Relaxed structures: Fm-3m Li2Te(111) on Fm-3m Na2Se(111)

1 cell of Li2Te(111) on 1 of Na2Se(111), with [1-10] along [10-1]; the film is strained by +3.9% and +3.9% in the plane and −1.6% along its normal. The learned potential PET-MAD placed the film on the substrate, for up to three pairs of terminations. DFT then relaxed up to 6 Å on each side of the interface, with the rest of the substrate held and the rest of the film rigid, and the same atoms of each slab alone.

The interface (10 Li, 10 Na, 5 Se and 5 Te atoms), relaxed in r2SCAN+rVV10:
30
Lattice="4.7628 0 0 -2.3814 4.1247 0 0 0 50.4" pbc="T T F"
Na 2.386 1.377 7.634
Se 0.006 2.751 8.506
Na 0.01 0.006 9.528
Na -0.005 2.747 11.454
Se 0 0 12.429
Na 2.381 1.375 13.401
Na 0 0 15.346
Se 2.381 1.375 16.318
Na 0 2.75 17.29
Na 2.381 1.375 19.235
Se 0 2.75 20.207
Na 2.382 4.119 21.156
Na 0.009 2.733 23.124
Se 2.389 4.106 24.044
Na 2.391 1.36 25.05
Li 2.385 4.089 26.588
Te 0.003 2.705 27.478
Li 2.385 1.325 28.471
Li 0.001 2.693 30.289
Te 2.382 1.317 31.214
Li 2.382 4.064 32.101
Li 2.383 1.314 33.997
Te 2.383 4.064 34.892
Li 0.001 2.689 35.785
Li 2.383 4.064 37.682
Te 0.002 2.69 38.576
Li 2.38 1.313 39.467
Li 0.009 2.695 41.346
Te 2.387 1.316 42.257
Li 2.389 4.068 42.829

The strained slab of Fm-3m Li2Te(111) alone (10 Li and 5 Te atoms), relaxed in r2SCAN+rVV10:
15
Lattice="4.7628 0 0 -2.3814 4.1247 0 0 0 30.24" pbc="T T F"
Li 2.39 4.059 7.155
Te 0.008 2.684 7.713
Li 2.39 1.31 8.66
Li -0.002 2.683 10.522
Te 2.378 1.309 11.426
Li 2.378 4.058 12.307
Li 2.378 1.308 14.203
Te 2.378 4.058 15.097
Li -0.004 2.683 15.991
Li 2.378 4.058 17.887
Te -0.003 2.683 18.781
Li 2.376 1.307 19.673
Li 0.005 2.688 21.552
Te 2.382 1.31 22.463
Li 2.385 4.061 23.035
